Relaxed structures from a DFT study of these cases:
- W (Im-3m)
- pseudomorphic W on Mo(100)

They can include metastable forms and reference structures, such as a clean host or a free molecule. Learned potentials proposed many of the starting structures, and made any amorphous part.

Whole layers (Mo10W, net moment 0.8 μB), relaxed in r2SCAN+rVV10 with the first 2 atoms held:
11
Lattice="3.1433 0 0 0 3.1433 0 0 0 36.1" pbc="T T F"
Mo 0 0 2
Mo 1.572 1.572 3.572
Mo 0 0 5.122
Mo 1.572 1.572 6.7
Mo 0.001 0.001 8.272
Mo 1.573 1.573 9.848
Mo 0.002 0.002 11.408
Mo 1.574 1.574 12.995
Mo 0.003 0.003 14.543
Mo 1.575 1.575 16.165
W 0.003 0.003 17.543

Whole layers (Mo10W), relaxed in PBEsol with the first 2 atoms held:
11
Lattice="3.1296 0 0 0 3.1296 0 0 0 35.9426" pbc="T T F"
Mo 0 0 1.991
Mo 1.565 1.565 3.556
Mo 0 0 5.098
Mo 1.565 1.565 6.668
Mo 0 0 8.231
Mo 1.565 1.565 9.799
Mo 0.001 0.001 11.353
Mo 1.566 1.566 12.931
Mo 0.001 0.001 14.475
Mo 1.566 1.566 16.086
W 0.001 0.001 17.466

Whole layers (Mo10W), relaxed in rev-vdW-DF2 with the first 2 atoms held:
11
Lattice="3.1486 0 0 0 3.1486 0 0 0 36.161" pbc="T T F"
Mo 0 0 2.003
Mo 1.574 1.574 3.578
Mo 0 0 5.132
Mo 1.574 1.574 6.711
Mo 0 0 8.282
Mo 1.574 1.574 9.861
Mo 0 0 11.423
Mo 1.574 1.574 13.013
Mo 0 0 14.562
Mo 1.574 1.574 16.188
W 0 0 17.576

Whole layers (Mo10W), relaxed in RPBE with the first 2 atoms held:
11
Lattice="3.1749 0 0 0 3.1749 0 0 0 36.4628" pbc="T T F"
Mo 0 0 2.02
Mo 1.587 1.587 3.608
Mo 0 0 5.176
Mo 1.588 1.588 6.766
Mo 0.001 0.001 8.352
Mo 1.588 1.588 9.944
Mo 0.001 0.001 11.519
Mo 1.589 1.589 13.123
Mo 0.001 0.001 14.682
Mo 1.589 1.589 16.327
W 0.002 0.002 17.718

Whole layers (Mo10W2, net moment 1 μB), relaxed in r2SCAN+rVV10 with the first 2 atoms held:
12
Lattice="3.1433 0 0 0 3.1433 0 0 0 36.1" pbc="T T F"
Mo 0 0 2
Mo 1.572 1.572 3.572
Mo 0 0 5.133
Mo 1.571 1.571 6.697
Mo 3.143 3.143 8.282
Mo 1.571 1.571 9.84
Mo 3.142 3.142 11.431
Mo 1.57 1.57 12.984
Mo 3.141 3.141 14.581
Mo 1.569 1.569 16.112
W 3.14 3.14 17.753
W 1.569 1.569 19.154

Whole layers (Mo10W2), relaxed in PBEsol with the first 2 atoms held:
12
Lattice="3.1296 0 0 0 3.1296 0 0 0 35.9426" pbc="T T F"
Mo 0 0 1.991
Mo 1.565 1.565 3.556
Mo 0 0 5.107
Mo 1.565 1.565 6.666
Mo 0.001 0.001 8.24
Mo 1.566 1.566 9.794
Mo 0.001 0.001 11.375
Mo 1.566 1.566 12.926
Mo 0.001 0.001 14.509
Mo 1.566 1.566 16.045
W 0.002 0.002 17.67
W 1.567 1.567 19.082

Whole layers (Mo10W2), relaxed in rev-vdW-DF2 with the first 2 atoms held:
12
Lattice="3.1486 0 0 0 3.1486 0 0 0 36.161" pbc="T T F"
Mo 0 0 2.003
Mo 1.574 1.574 3.578
Mo 0 0 5.141
Mo 1.575 1.575 6.707
Mo 0 0 8.293
Mo 1.575 1.575 9.853
Mo 0 0 11.448
Mo 1.575 1.575 13.004
Mo 0.001 0.001 14.601
Mo 1.575 1.575 16.141
W 0 0 17.782
W 1.575 1.575 19.199

Whole layers (Mo10W2), relaxed in RPBE with the first 2 atoms held:
12
Lattice="3.1749 0 0 0 3.1749 0 0 0 36.4628" pbc="T T F"
Mo 0 0 2.02
Mo 1.587 1.587 3.608
Mo 0 0 5.185
Mo 1.589 1.589 6.763
Mo 0.002 0.002 8.362
Mo 1.59 1.59 9.935
Mo 0.003 0.003 11.542
Mo 1.591 1.591 13.112
Mo 0.004 0.004 14.723
Mo 1.591 1.591 16.271
W 0.004 0.004 17.931
W 1.591 1.591 19.351

Whole layers (Mo10W3, net moment 0.8 μB), relaxed in r2SCAN+rVV10 with the first 2 atoms held:
13
Lattice="3.1433 0 0 0 3.1433 0 0 0 36.1" pbc="T T F"
Mo 0 0 2
Mo 1.572 1.572 3.572
Mo 0 0 5.127
Mo 1.572 1.572 6.701
Mo 0 0 8.274
Mo 1.571 1.571 9.838
Mo 0 0 11.417
Mo 1.571 1.571 12.991
Mo 3.143 3.143 14.554
Mo 1.571 1.571 16.135
W 3.143 3.143 17.686
W 1.571 1.571 19.319
W 3.142 3.142 20.728

Whole layers (Mo10W3), relaxed in PBEsol with the first 2 atoms held:
13
Lattice="3.1296 0 0 0 3.1296 0 0 0 35.9426" pbc="T T F"
Mo 0 0 1.991
Mo 1.565 1.565 3.556
Mo 0.001 0.001 5.102
Mo 1.566 1.566 6.67
Mo 0.002 0.002 8.233
Mo 1.567 1.567 9.79
Mo 0.003 0.003 11.363
Mo 1.568 1.568 12.93
Mo 0.004 0.004 14.485
Mo 1.569 1.569 16.059
W 0.004 0.004 17.611
W 1.569 1.569 19.237
W 0.005 0.005 20.653

Whole layers (Mo10W3), relaxed in rev-vdW-DF2 with the first 2 atoms held:
13
Lattice="3.1486 0 0 0 3.1486 0 0 0 36.161" pbc="T T F"
Mo 0 0 2.003
Mo 1.574 1.574 3.578
Mo 0 0 5.136
Mo 1.574 1.574 6.714
Mo 3.148 3.148 8.286
Mo 1.574 1.574 9.854
Mo 3.148 3.148 11.436
Mo 1.573 1.573 13.014
Mo 3.148 3.148 14.578
Mo 1.573 1.573 16.163
W 3.147 3.147 17.722
W 1.573 1.573 19.361
W 3.147 3.147 20.784

Whole layers (Mo10W3), relaxed in RPBE with the first 2 atoms held:
13
Lattice="3.1749 0 0 0 3.1749 0 0 0 36.4628" pbc="T T F"
Mo 0 0 2.02
Mo 1.587 1.587 3.608
Mo 0 0 5.18
Mo 1.587 1.587 6.767
Mo 3.174 3.174 8.354
Mo 1.587 1.587 9.934
Mo 3.174 3.174 11.528
Mo 1.587 1.587 13.118
Mo 3.174 3.174 14.695
Mo 1.587 1.587 16.295
W 3.174 3.174 17.861
W 1.587 1.587 19.516
W 3.174 3.174 20.943

Whole layers (Mo10W, net moment 0.8 μB), relaxed in r2SCAN+rVV10 with the first 2 atoms held:
11
Lattice="3.1433 0 0 0 3.1433 0 0 0 36.1" pbc="T T F"
Mo 0 0 2
Mo 1.572 1.572 3.572
Mo 0 0 5.121
Mo 1.572 1.572 6.702
Mo 0.001 0.001 8.271
Mo 1.573 1.573 9.85
Mo 0.001 0.001 11.408
Mo 1.573 1.573 13.001
Mo 0.002 0.002 14.539
W 1.574 1.574 16.174
Mo 0.002 0.002 17.572

Whole layers (Mo10W), relaxed in PBEsol with the first 2 atoms held:
11
Lattice="3.1296 0 0 0 3.1296 0 0 0 35.9426" pbc="T T F"
Mo 0 0 1.991
Mo 1.565 1.565 3.556
Mo 0 0 5.098
Mo 1.565 1.565 6.669
Mo 0 0 8.23
Mo 1.565 1.565 9.801
Mo 0 0 11.351
Mo 1.565 1.565 12.936
Mo 0 0 14.472
W 1.565 1.565 16.097
Mo 0 0 17.494

Whole layers (Mo10W), relaxed in rev-vdW-DF2 with the first 2 atoms held:
11
Lattice="3.1486 0 0 0 3.1486 0 0 0 36.161" pbc="T T F"
Mo 0 0 2.003
Mo 1.574 1.574 3.578
Mo 0 0 5.131
Mo 1.574 1.574 6.712
Mo 0 0 8.282
Mo 1.574 1.574 9.863
Mo 0 0 11.422
Mo 1.574 1.574 13.018
Mo 0 0 14.56
W 1.574 1.574 16.198
Mo 0 0 17.604

Whole layers (Mo10W), relaxed in RPBE with the first 2 atoms held:
11
Lattice="3.1749 0 0 0 3.1749 0 0 0 36.4628" pbc="T T F"
Mo 0 0 2.02
Mo 1.587 1.587 3.608
Mo 0 0 5.175
Mo 1.588 1.588 6.768
Mo 0 0 8.351
Mo 1.588 1.588 9.945
Mo 0.001 0.001 11.517
Mo 1.588 1.588 13.128
Mo 0.001 0.001 14.679
W 1.589 1.589 16.334
Mo 0.001 0.001 17.745
